Relaxed point defects in LiSbTe2 (R-3m)

Each is one defect in a periodic cell, named by the atoms that it adds and removes. Nearby atoms may have rearranged, and its site needn't be the most stable one. Unless it was free, the lattice is the bulk crystal's, which may come from another functional.

One Sb vacancy (Li16Sb15Te32), relaxed in r2SCAN+rVV10:
63
Lattice="8.5939 -4.9617 -7.024 0 9.9234 -7.024 17.1879 9.9234 -7.024" pbc="T T T"
Sb 23.604 13.628 -17.525
Te 12.917 7.457 -15.752
Te 21.459 7.457 -15.752
Te 17.188 14.856 -15.752
Te 19.435 11.221 -15.732
Li 15.053 8.691 -14.025
Li 19.322 8.691 -14.025
Li 17.188 12.388 -14.025
Te 17.188 2.595 -12.364
Te 10.765 6.215 -12.359
Te 23.611 6.215 -12.359
Te 10.841 13.588 -12.364
Te 17.188 17.34 -12.359
Te 15.041 6.265 -12.346
Te 19.335 6.265 -12.346
Te 12.946 9.893 -12.346
Te 17.188 9.923 -12.328
Te 21.43 9.893 -12.346
Te 15.093 13.612 -12.346
Te 19.283 13.612 -12.346
Sb 17.188 7.409 -10.571
Sb 15.01 11.181 -10.571
Sb 15.103 3.612 -10.536
Sb 19.273 3.612 -10.536
Sb 10.772 3.704 -10.501
Sb 12.891 7.443 -10.536
Sb 8.594 7.476 -10.501
Sb 10.679 11.273 -10.536
Sb 12.764 14.885 -10.536
Te 8.594 -2.455 -8.713
Te 6.499 1.273 -8.726
Te 10.689 1.273 -8.726
Te 14.941 1.298 -8.708
Te 4.352 4.992 -8.726
Te 8.594 4.962 -8.744
Te 12.836 4.992 -8.726
Te 6.447 8.62 -8.726
Te 10.741 8.62 -8.726
Te 2.171 8.67 -8.713
Te 15.017 8.67 -8.713
Te 8.594 12.29 -8.708
Li 6.449 -1.247 -7.024
Li 10.739 -1.247 -7.024
Li 4.297 2.481 -7.024
Li 8.594 2.497 -7.047
Li 12.891 2.481 -7.024
Li 2.145 6.208 -7.024
Li 6.46 6.194 -7.047
Li 10.728 6.194 -7.047
Li 15.043 6.208 -7.024
Li 4.29 9.923 -7.024
Li 8.594 9.923 -7.024
Li 12.898 9.923 -7.024
Te 8.594 0.03 -5.32
Te 6.347 3.664 -5.34
Te 4.323 7.428 -5.32
Te 12.865 7.428 -5.32
Sb 4.297 -2.481 -3.512
Sb 2.178 1.257 -3.547
Sb 6.509 1.35 -3.512
Sb 0 4.962 -3.512
Sb 4.424 4.962 -3.512
Li 0 0 0
